Relaxed point defects in PbZrO4 (P2/c)

Each is one defect in a periodic cell, named by the atoms that it adds and removes. Nearby atoms may have rearranged, and its site needn't be the most stable one. Unless it was free, the lattice is the bulk crystal's, which may come from another functional.

One O vacancy (O63Pb16Zr16), relaxed in r2SCAN:
95
Lattice="9.9973 -5.8844 0.0566 -19.9947 0 -0.1132 -9.9636 11.7688 -10.7752" pbc="T T T"
O -26.061 11.164 -10.499
O -21.031 11.161 -10.451
O -21.285 8.192 -10.433
O -16.277 8.172 -10.395
O -11.34 8.186 -10.358
O -16.082 11.171 -10.404
O -11.085 11.166 -10.39
O -6.325 8.166 -10.301
Zr -19.945 6.938 -9.494
Pb -27.455 9.882 -9.538
Pb -22.446 9.863 -9.504
Pb -12.528 9.881 -9.486
Zr -14.99 6.899 -9.432
Zr -9.976 6.924 -9.445
Zr -4.984 6.905 -9.38
Pb -17.45 9.842 -9.423
O -18.683 8.235 -8.687
O -23.6 8.15 -8.615
O -18.849 5.304 -8.493
O -13.819 5.27 -8.499
O -8.864 5.335 -8.479
O -13.651 8.194 -8.548
O -8.679 8.237 -8.493
O -3.886 5.277 -8.428
O -15.998 6.398 -7.776
O -16.271 3.533 -7.722
O -1.334 3.508 -7.683
O -11.291 3.561 -7.658
O -6.083 6.438 -7.67
O -20.964 6.475 -7.694
O -11.09 6.482 -7.738
O -6.34 3.496 -7.591
Zr -20.066 4.697 -6.914
Pb -12.462 1.879 -6.761
Zr -14.976 4.852 -6.801
Zr -9.959 4.86 -6.764
Pb -2.502 1.841 -6.713
Pb 2.53 1.9 -6.691
Zr -5.039 4.769 -6.726
Pb -7.661 1.64 -6.62
O -13.635 3.566 -5.861
O -18.581 3.72 -5.929
O -13.84 0.561 -5.828
O -3.583 3.596 -5.836
O -8.678 3.703 -5.785
O -3.874 0.564 -5.746
O 1.097 0.663 -5.742
O -16.122 5.342 -5.084
O -20.913 5.37 -5.139
O -11.111 5.352 -5.051
O -16.31 2.326 -5.028
O -11.279 2.305 -4.994
O -1.25 2.381 -4.994
O -6.076 5.331 -5.019
O -6.216 2.42 -4.883
Zr -14.966 1.036 -4.15
Pb -22.44 4.009 -4.169
Zr -5.004 1.077 -4.059
Pb -17.473 4.002 -4.102
Pb -12.486 4.029 -4.095
Pb -7.474 4.007 -4.067
Zr 0.01 1.034 -4.013
Zr -10.138 1.064 -3.866
O -13.853 -0.589 -3.168
O -18.644 2.314 -3.223
O -13.633 2.3 -3.217
O -8.641 2.267 -3.199
O -3.62 2.31 -3.153
O -3.89 -0.584 -3.068
O -8.908 -0.548 -3.137
O 1.104 -0.576 -3.048
O -16.056 0.598 -2.408
O -1.294 -2.359 -2.283
O -11.294 -2.295 -2.337
O -6.319 -2.301 -2.291
O -11.172 0.571 -2.295
O -6.104 0.609 -2.332
O -1.111 0.583 -2.3
O 3.638 -2.268 -2.182
Pb -7.471 -4.012 -1.385
Zr -9.952 -1.08 -1.361
Zr -14.972 -1.023 -1.438
Zr -5.032 -0.988 -1.373
Pb -2.579 -3.961 -1.33
Pb 2.498 -3.975 -1.327
Pb 7.484 -3.996 -1.302
Zr -0.01 -1.03 -1.336
O -13.653 -2.309 -0.523
O -8.607 -2.295 -0.512
O -3.707 -2.287 -0.481
O -8.892 -5.308 -0.435
O -3.891 -5.323 -0.397
O 1.077 -5.275 -0.407
O 1.309 -2.311 -0.416
O 6.085 -5.294 -0.331
